Relaxed structures: bilayer CrI3

The layers stand free in vacuum.

One layer alone (2 Cr and 6 I atoms), relaxed in r2SCAN+rVV10:
8
Lattice="6.8975 0 0 -3.4488 5.9734 0 0 0 25.92" pbc="T T F"
I 2.436 0 14.721
I -1.218 2.109 14.721
I 2.231 3.864 14.721
Cr 3.449 1.991 16.288
Cr 0 3.982 16.287
I 4.463 0 17.853
I 1.217 2.109 17.853
I -2.231 3.865 17.853
